Relaxed structures from a DFT study of the aqueous cleavage of the Ge-H bond of GeH(GeH3)2-H (a cluster model of germanium) by OH⁻; no further explicit waters

They can include metastable forms and fragments. Learned potentials proposed many of the starting structures.

The reactants' complex (3 Ge, 9 H and 1 O atoms, charge -1, singlet), relaxed in B3LYP-D4 in a continuum of water:
13
pbc="F F F"
Ge -0.277 -1.452 -1.387
Ge 1.359 0.181 -0.622
Ge 0.578 1.409 1.329
H 2.683 -0.54 -0.279
O -3.009 -0.371 1.315
H -1.589 -0.755 -1.798
H -0.593 -2.469 -0.272
H 0.256 -2.231 -2.61
H 1.668 1.175 -1.766
H 0.324 0.449 2.508
H -0.738 2.149 1.013
H 1.622 2.456 1.779
H -2.284 -0.002 0.79

The products' complex (3 Ge, 9 H and 1 O atoms, charge -1, singlet), relaxed in B3LYP-D4 in a continuum of water:
13
pbc="F F F"
Ge -0.494 -1.018 1.747
Ge 0.218 1.056 0.63
Ge 1.527 0.42 -1.355
H -2.302 -0.018 -1.469
O -1.134 2.1 0.229
H -1.304 -0.745 3.04
H -1.397 -1.884 0.836
H 0.709 -1.907 2.154
H 1.222 1.758 1.61
H 0.683 -0.394 -2.366
H 2.066 1.653 -2.125
H 2.756 -0.454 -0.997
H -2.552 -0.567 -1.934

An intermediate (3 Ge, 9 H and 1 O atoms, charge -1, singlet), relaxed in B3LYP-D4 in a continuum of water:
13
pbc="F F F"
Ge -0.1 -1.865 0.792
Ge 0.759 0.373 0.313
Ge -1.039 2.022 0.168
H 0.827 -1.391 -2.667
O 1.683 0.359 -1.255
H -1.317 -2.195 -0.094
H 0.976 -2.949 0.575
H -0.558 -1.934 2.268
H 1.801 0.803 1.374
H -1.791 2.136 1.512
H -2.057 1.609 -0.916
H -0.494 3.421 -0.197
H 1.312 -0.388 -1.873
